Relaxed crystal structures

Cs2AgSbCl6 (Fm-3m), relaxed in PBE:
{"group": "Fm-3m", "cell": {"a": 10.846}, "sites": [["Cs", "8c", 0.25, 0.25, 0.25], ["Ag", "4a", 0, 0, 0], ["Sb", "4b", 0.5, 0.5, 0.5], ["Cl", "24e", 0.2531, 0, 0]]}

Cs2AgBiI6 (Fm-3m), relaxed in PBE:
{"group": "Fm-3m", "cell": {"a": 12.25}, "sites": [["Cs", "8c", 0.25, 0.25, 0.25], ["Ag", "4a", 0, 0, 0], ["Bi", "4b", 0.5, 0.5, 0.5], ["I", "24e", 0.2468, 0, 0]]}

K2AgBi (Cmcm), relaxed in PBE:
{"group": "Cmcm", "cell": {"a": 10.797, "b": 8.48, "c": 6.47}, "sites": [["K", "8g", 0.1737, 0.6543, 0.25], ["Ag", "4a", 0, 0, 0], ["Bi", "4c", 0, 0.2717, 0.25]]}

AgInI4 (R3), relaxed in PBE:
{"group": "R3", "cell": {"a": 19.741, "c": 9.026}, "sites": [["Ag", "9b", 0.2352, 0.1344, 0.0791], ["In", "9b", 0.7582, 0.8601, 0.9289], ["I", "9b", 0.1286, 0.1811, 0.1848], ["I", "9b", 0.1856, 0.0453, 0.8151], ["I", "9b", 0.2778, 0.0659, 0.32], ["I", "9b", 0.3927, 0.2727, 0.0448]]}

AgAu2InI6 (I-4), relaxed in PBE:
{"group": "I-4", "cell": {"a": 13.529, "c": 13.089}, "sites": [["In", "2a", 0, 0, 0], ["In", "2c", 0, 0.5, 0.25], ["Ag", "4e", 0, 0, 0.2865], ["Au", "8g", 0.1314, 0.2469, 0.2605], ["I", "8g", 0.8825, 0.1109, 0.13], ["I", "8g", 0.14, 0.1118, 0.3973], ["I", "8g", 0.1167, 0.3821, 0.1208]]}

AgInI4 (C2), relaxed in PBE:
{"group": "C2", "cell": {"a": 17.861, "b": 12.047, "c": 13.572, "beta": 126.37}, "sites": [["Ag", "4c", 0.1938, 0, 0.1737], ["Ag", "2b", 0, 0.8799, 0.5], ["In", "4c", 0.0575, 0.0139, 0.8365], ["In", "2b", 0, 0.5726, 0.5], ["I", "4c", 0.1353, 0.0287, 0.325], ["I", "4c", 0.1338, 0.1863, 1.004], ["I", "4c", 0.1136, 0.8275, 0.9835], ["I", "4c", 0.3839, 0.9363, 0.3002], ["I", "4c", 0.1293, 0.0168, 0.7029], ["I", "4c", 0.5983, 0.2171, 0.456]]}

AgBiI4 (Imma), relaxed in PBE:
{"group": "Imma", "cell": {"a": 8.761, "b": 8.928, "c": 13.056}, "sites": [["Bi", "4a", 0, 0, 0], ["Ag", "4c", 0.25, 0.25, 0.25], ["I", "8h", 0, 0.0193, 0.2372], ["I", "8i", 0.2516, 0.25, 0.9914]]}

TlAgI4 (C2), relaxed in PBE:
{"group": "C2", "cell": {"a": 18.044, "b": 11.878, "c": 13.804, "beta": 126.19}, "sites": [["Ag", "4c", 0.1949, 0, 0.1749], ["Ag", "2b", 0, 0.8885, 0.5], ["Tl", "4c", 0.0566, 0.019, 0.8357], ["Tl", "2b", 0, 0.571, 0.5], ["I", "4c", 0.1391, 0.0328, 0.3252], ["I", "4c", 0.1371, 0.192, 0.0126], ["I", "4c", 0.1154, 0.8275, 0.989], ["I", "4c", 0.3805, 0.9314, 0.2972], ["I", "4c", 0.1292, 0.0236, 0.7002], ["I", "4c", 0.5976, 0.2269, 0.4553]]}

AgCdInI6 (C2), relaxed in PBE:
{"group": "C2", "cell": {"a": 12.461, "b": 27.712, "c": 10.674, "beta": 125.01}, "sites": [["Ag", "2a", 0, 0.7939, 0], ["Ag", "2a", 0, 0.0615, 0], ["In", "2a", 0, 0.9288, 0], ["In", "2a", 0, 0.1935, 0], ["Cd", "4c", 0.3655, 0.241, 0.5278], ["I", "4c", 0.0937, 0.2563, 0.2469], ["I", "4c", 0.1833, 0.7359, 0.2529], ["I", "4c", 0.8215, 0.1319, 0.9896], ["I", "4c", 0.1312, 0.9923, 0.2459], ["I", "4c", 0.8376, 0.8668, 0.0211], ["I", "2b", 0, 0.8185, 0.5], ["I", "2b", 0, 0.6635, 0.5]]}

CdI2 (P-3m1), relaxed in PBE:
{"group": "P-3m1", "cell": {"a": 4.33, "c": 7.801}, "sites": [["Cd", "1a", 0, 0, 0], ["I", "2d", "1/3", "2/3", 0.2203]]}

CdI2 (P42/nmc), relaxed in PBE:
{"group": "P4_2/nmc", "origin": 1, "cell": {"a": 4.481, "c": 14.472}, "sites": [["Cd", "2a", 0, 0, 0], ["I", "4d", 0, 0.5, 0.1207]]}

AgHgInI6 (C2), relaxed in PBE:
{"group": "C2", "cell": {"a": 12.884, "b": 27.573, "c": 10.87, "beta": 126.13}, "sites": [["Ag", "2a", 0, 0.7939, 0], ["Ag", "2a", 0, 0.0624, 0], ["In", "2a", 0, 0.9287, 0], ["In", "2a", 0, 0.1957, 0], ["Hg", "4c", 0.3789, 0.2399, 0.5495], ["I", "4c", 0.1012, 0.257, 0.2486], ["I", "4c", 0.1832, 0.7353, 0.2511], ["I", "4c", 0.8288, 0.1327, 0.9923], ["I", "4c", 0.1364, 0.9923, 0.2443], ["I", "4c", 0.8482, 0.8661, 0.0296], ["I", "2b", 0, 0.8165, 0.5], ["I", "2b", 0, 0.6631, 0.5]]}
